Relaxed surfaces of TeB6O12 (P6)

Miller indices refer to the conventional cell with roughly a = 9.2 Å, c = 4.3 Å. A slab's termination, or an adsorbate's site, needn't be the most stable one. Unless it was free, the lattice is the bulk crystal's, which may come from another functional.

A (11-20) slab (36 B, 72 O and 6 Te atoms), relaxed in r2SCAN:
114
Lattice="4.2547 0 0 0 16.0359 0 0 0 28.1436" pbc="T T F"
O 4.062 10.26 7.15
O 3.413 0.071 7.359
O 2.297 6.27 7.536
B 3.187 9.403 7.732
B 0.921 10.748 7.795
O 2.732 13.795 7.892
B 3.22 1.27 7.996
O 4.053 2.372 7.973
O 1.933 9.825 8.025
B 3.571 14.884 7.959
B 3.431 6.816 8.052
O 3.664 8.13 8.074
O 0.823 12.073 8.127
B 1.49 5.373 8.194
O 1.793 4.064 8.304
O 2.019 1.345 8.622
O 0.188 5.882 8.594
O 0.497 14.775 8.618
Te 1.536 13.397 9.334
Te 0.994 2.68 9.443
B 4.005 5.418 10.1
O 2.647 5.769 10.135
O 2.59 11.951 10.055
O 0.089 1.187 10.229
O 2.44 14.876 10.188
O 0.039 4.066 10.275
O 0.658 10.563 10.36
B 1.974 10.819 10.492
O 2.155 2.725 11.007
O 0.538 6.357 10.992
O 0.43 13.215 10.971
O 2.757 9.806 11.088
B 2.005 6.138 11.331
B 4.204 0.719 11.529
B 4.224 9.996 11.469
B 2.124 15.273 11.488
O 2.702 7.513 11.722
O 0.59 8.614 11.68
O 0.649 15.427 11.774
O 2.759 0.525 11.877
B 4.161 7.297 12.003
B 0.034 14.058 12.023
B 2.035 1.901 12.13
B 2.026 8.76 12.069
O 2.236 5.301 12.434
O 2.793 14.194 12.371
O 0.613 1.644 12.508
O 0.07 10.754 12.64
O 0.205 3.983 13.127
O 2.246 11.966 13.208
O 0.156 6.824 13.28
O 2.222 9.244 13.35
O 2.738 2.318 13.405
B 4.204 2.676 13.443
B 2.077 13.319 13.393
O 0.629 13.721 13.376
Te 1.183 5.395 14.003
Te 1.183 10.641 14.141
B 4.204 13.36 14.701
O 2.738 13.717 14.738
O 0.629 2.314 14.767
B 2.077 2.717 14.751
O 2.222 6.792 14.794
O 2.246 4.07 14.936
O 0.156 9.212 14.863
O 0.205 12.053 15.017
O 0.07 5.282 15.504
O 0.613 14.392 15.635
O 2.236 10.735 15.71
O 2.793 1.842 15.772
B 2.035 14.135 16.013
B 0.034 1.978 16.12
B 2.026 7.275 16.075
B 4.161 8.739 16.141
O 2.759 15.511 16.267
O 0.649 0.609 16.369
O 2.702 8.523 16.422
O 0.59 7.422 16.464
B 4.204 15.316 16.614
B 2.124 0.763 16.655
B 4.224 6.04 16.675
B 2.005 9.898 16.813
O 2.757 6.23 17.055
O 2.155 13.311 17.136
O 0.43 2.821 17.173
O 0.538 9.679 17.151
B 1.974 5.216 17.652
O 0.658 5.473 17.783
O 0.039 11.97 17.868
O 0.089 14.849 17.915
O 2.44 1.16 17.955
O 2.647 10.267 18.009
B 4.005 10.618 18.044
O 2.59 4.085 18.088
Te 0.994 13.356 18.701
Te 1.536 2.639 18.81
O 0.497 1.261 19.525
O 0.188 10.154 19.55
O 2.019 14.691 19.522
O 1.793 11.971 19.84
B 1.49 10.663 19.95
O 0.823 3.963 20.017
O 1.933 6.211 20.119
O 3.664 7.905 20.07
B 3.431 9.219 20.092
B 3.22 14.765 20.148
B 3.571 1.152 20.185
O 4.053 13.664 20.171
O 2.732 2.241 20.251
B 0.921 5.287 20.349
B 3.187 6.633 20.412
O 2.297 9.766 20.608
O 3.413 15.965 20.784
O 4.062 5.775 20.993
